Relaxed structures: P63/mmc Tc(0001) on Fm-3m CaO(100)

9 cells of Tc(0001) on 5 of CaO(100), with [1-100] along [001]; the film is strained by +1.2% and −2.6% in the plane and +0.7% along its normal. The learned potential PET-MAD placed the film on the substrate, for up to three pairs of terminations. DFT then relaxed up to 6 Å on each side of the interface, with the rest of the substrate held and the rest of the film rigid, and the same atoms of each slab alone.

The interface (Ca40O40Tc54), relaxed in r2SCAN+rVV10:
134
Lattice="3.3892 3.3892 0 -10.1675 6.7783 0 0 0 44.8" pbc="T T F"
Ca -1.694 1.692 7.268
O -3.39 3.386 7.299
O -0.001 3.386 7.299
Ca -5.083 5.081 7.268
Ca -1.694 5.081 7.268
O -6.779 6.775 7.299
O -3.39 6.775 7.299
Ca -8.472 8.47 7.268
Ca -5.083 8.47 7.268
O -6.779 10.165 7.299
O -1.695 1.694 9.644
O 1.694 1.694 9.644
Ca -3.389 3.388 9.634
Ca 0.001 3.388 9.634
Ca 3.39 3.388 9.634
O -5.085 5.084 9.644
O -1.695 5.084 9.644
Ca -6.778 6.777 9.634
Ca -3.389 6.777 9.634
O -5.085 8.473 9.644
O 0 0 12.026
Ca -1.695 1.695 12.026
Ca 1.695 1.695 12.026
O -3.389 3.389 12.026
O 0 3.389 12.026
Ca -5.084 5.084 12.026
Ca -1.695 5.084 12.026
O -6.778 6.778 12.026
O -3.389 6.778 12.026
Ca -5.084 8.473 12.026
Ca 0 0 14.422
O -1.695 1.695 14.422
O 1.695 1.695 14.422
Ca -3.389 3.389 14.422
Ca 0 3.389 14.422
O -5.084 5.084 14.422
O -1.695 5.084 14.422
Ca -6.778 6.778 14.422
Ca -3.389 6.778 14.422
O -5.084 8.473 14.422
O 0 0 16.819
Ca -1.695 1.695 16.819
Ca 1.695 1.695 16.819
O -3.389 3.389 16.819
O 0 3.389 16.819
Ca -5.084 5.084 16.819
Ca -1.695 5.084 16.819
O -6.778 6.778 16.819
O -3.389 6.778 16.819
Ca -5.084 8.473 16.819
Ca 0 0 19.215
O -1.695 1.695 19.215
O 1.695 1.695 19.215
Ca -3.389 3.389 19.215
Ca 0 3.389 19.215
O -5.084 5.084 19.215
O -1.695 5.084 19.215
Ca -6.778 6.778 19.215
Ca -3.389 6.778 19.215
O -5.084 8.473 19.215
Ca -1.695 1.7 21.591
Ca 1.698 1.696 21.61
O -3.386 3.392 21.582
O 0.004 3.389 21.61
Ca -5.077 5.081 21.592
Ca -1.691 5.086 21.611
O -10.158 6.774 21.601
O -6.783 6.787 21.602
O -3.387 6.78 21.609
Ca -5.081 8.475 21.609
O -1.713 1.716 23.887
O -5.057 5.059 23.894
Ca -0.006 0.016 23.962
Ca -3.381 3.394 23.954
Ca 0.006 3.395 23.995
O -1.687 5.093 24.046
Ca -6.758 6.769 23.962
Ca -3.383 6.783 23.993
O -8.428 8.438 24.033
O -5.118 8.516 24.012
Tc -1.674 5.123 26.432
Tc -8.176 8.236 26.443
Tc -5.35 8.8 26.465
Tc -2.382 2.421 26.687
Tc -4.393 4.431 26.67
Tc -0.579 0.587 26.792
Tc -6.228 6.234 26.8
Tc 0.152 3.216 26.859
Tc -3.594 6.96 26.856
Tc -2.783 4.027 28.64
Tc -9.163 7.019 28.647
Tc -0.184 4.803 28.75
Tc -2.005 6.623 28.739
Tc -6.57 7.814 28.654
Tc 1.747 2.838 28.81
Tc -7.357 5.161 28.814
Tc -0.926 2.132 28.859
Tc -4.676 5.876 28.856
Tc -0.577 0.569 31.032
Tc -2.482 2.462 31.036
Tc 0.171 3.217 31.045
Tc -4.35 4.33 31.036
Tc -6.244 6.234 31.036
Tc -3.594 6.981 31.044
Tc -8.124 8.092 31.043
Tc -5.497 8.857 31.042
Tc -1.733 5.081 31.058
Tc -0.935 2.112 33.168
Tc 1.701 2.865 33.168
Tc -2.818 3.995 33.168
Tc -0.182 4.748 33.168
Tc -7.337 5.125 33.168
Tc -4.701 5.878 33.168
Tc -2.065 6.631 33.168
Tc -9.22 7.008 33.168
Tc -6.584 7.761 33.168
Tc -0.581 0.581 35.384
Tc -2.464 2.464 35.384
Tc 0.172 3.217 35.384
Tc -4.347 4.347 35.384
Tc -1.711 5.1 35.384
Tc -6.23 6.23 35.384
Tc -3.594 6.983 35.384
Tc -8.113 8.113 35.384
Tc -5.477 8.866 35.384
Tc -0.928 2.123 37.498
Tc 1.708 2.876 37.498
Tc -2.811 4.006 37.498
Tc -0.175 4.759 37.498
Tc -7.33 5.136 37.498
Tc -4.694 5.889 37.498
Tc -2.058 6.642 37.498
Tc -9.213 7.019 37.498
Tc -6.577 7.772 37.498

The strained slab of P63/mmc Tc(0001) alone (Tc54), relaxed in r2SCAN+rVV10:
54
Lattice="3.3892 3.3892 0 -10.1675 6.7783 0 0 0 24" pbc="T T F"
Tc -0.514 0.645 6.614
Tc -2.397 2.528 6.614
Tc 0.239 3.281 6.614
Tc -4.28 4.411 6.614
Tc -1.644 5.164 6.614
Tc -6.163 6.294 6.614
Tc -3.527 7.047 6.614
Tc -8.046 8.177 6.614
Tc -5.41 8.93 6.614
Tc -0.87 2.168 8.652
Tc 1.766 2.921 8.652
Tc -2.753 4.051 8.652
Tc -0.117 4.804 8.652
Tc -7.272 5.181 8.652
Tc -4.636 5.934 8.652
Tc -2 6.687 8.652
Tc -9.155 7.064 8.652
Tc -6.519 7.817 8.652
Tc -0.546 0.603 10.968
Tc -2.428 2.486 10.968
Tc 0.208 3.239 10.968
Tc -4.311 4.368 10.968
Tc -1.675 5.122 10.968
Tc -6.194 6.251 10.968
Tc -3.558 7.004 10.968
Tc -8.077 8.134 10.968
Tc -5.441 8.887 10.968
Tc -0.893 2.143 13.084
Tc 1.744 2.896 13.084
Tc -2.775 4.026 13.084
Tc -0.139 4.779 13.084
Tc -7.294 5.156 13.084
Tc -4.658 5.909 13.084
Tc -2.022 6.662 13.084
Tc -9.177 7.039 13.084
Tc -6.541 7.792 13.084
Tc -0.539 0.612 15.3
Tc -2.421 2.495 15.3
Tc 0.215 3.248 15.3
Tc -4.304 4.378 15.3
Tc -1.668 5.131 15.3
Tc -6.187 6.261 15.3
Tc -3.551 7.014 15.3
Tc -8.07 8.144 15.3
Tc -5.434 8.897 15.3
Tc -0.885 2.154 17.414
Tc 1.751 2.907 17.414
Tc -2.768 4.037 17.414
Tc -0.132 4.79 17.414
Tc -7.287 5.167 17.414
Tc -4.651 5.92 17.414
Tc -2.015 6.673 17.414
Tc -9.17 7.05 17.414
Tc -6.534 7.803 17.414
